Relaxed crystal structures

La4Mg3Ir2 (P2/m), relaxed in r2SCAN:
{"group": "P2/m", "cell": {"a": 7.786, "b": 3.969, "c": 8.514, "beta": 106.75}, "sites": [["La", "2m", 0.0799, 0, 0.7166], ["La", "2m", 0.3991, 0, 0.1707], ["Mg", "1b", 0, 0.5, 0], ["Mg", "2n", 0.3072, 0.5, 0.5178], ["Ir", "2n", 0.322, 0.5, 0.8723]]}

Pr4Mg3Rh2 (P2/m), relaxed in r2SCAN:
{"group": "P2/m", "cell": {"a": 7.709, "b": 3.9, "c": 8.465, "beta": 107.33}, "sites": [["Pr", "2m", 0.0768, 0, 0.7157], ["Pr", "2m", 0.3965, 0, 0.1746], ["Mg", "1b", 0, 0.5, 0], ["Mg", "2n", 0.3036, 0.5, 0.5145], ["Rh", "2n", 0.3271, 0.5, 0.8776]]}

Pr4Mg3Ru2 (P2/m), relaxed in r2SCAN:
{"group": "P2/m", "cell": {"a": 7.594, "b": 4.075, "c": 8.391, "beta": 109.3}, "sites": [["Pr", "2m", 0.0918, 0, 0.7279], ["Pr", "2m", 0.3982, 0, 0.1909], ["Mg", "1b", 0, 0.5, 0], ["Mg", "2n", 0.2946, 0.5, 0.5138], ["Ru", "2n", 0.3518, 0.5, 0.8808]]}

Nd4Mg3Os2 (P2/m), relaxed in r2SCAN:
{"group": "P2/m", "cell": {"a": 7.507, "b": 4.135, "c": 8.232, "beta": 108.63}, "sites": [["Nd", "2m", 0.0867, 0, 0.725], ["Nd", "2m", 0.3962, 0, 0.1914], ["Mg", "1b", 0, 0.5, 0], ["Mg", "2n", 0.2961, 0.5, 0.5207], ["Os", "2n", 0.3484, 0.5, 0.8918]]}

La4Mg3Rh2 (P2/m), relaxed in r2SCAN:
{"group": "P2/m", "cell": {"a": 7.804, "b": 3.933, "c": 8.576, "beta": 107.68}, "sites": [["La", "2m", 0.0817, 0, 0.716], ["La", "2m", 0.3979, 0, 0.1725], ["Mg", "1b", 0, 0.5, 0], ["Mg", "2n", 0.3043, 0.5, 0.5106], ["Rh", "2n", 0.3221, 0.5, 0.8726]]}

Y4Mg3Rh2 (P2/m), relaxed in r2SCAN:
{"group": "P2/m", "cell": {"a": 7.559, "b": 3.728, "c": 8.289, "beta": 106.92}, "sites": [["Y", "2m", 0.0793, 0, 0.7188], ["Y", "2m", 0.3964, 0, 0.1715], ["Mg", "1b", 0, 0.5, 0], ["Mg", "2n", 0.3, 0.5, 0.5102], ["Rh", "2n", 0.3278, 0.5, 0.8769]]}
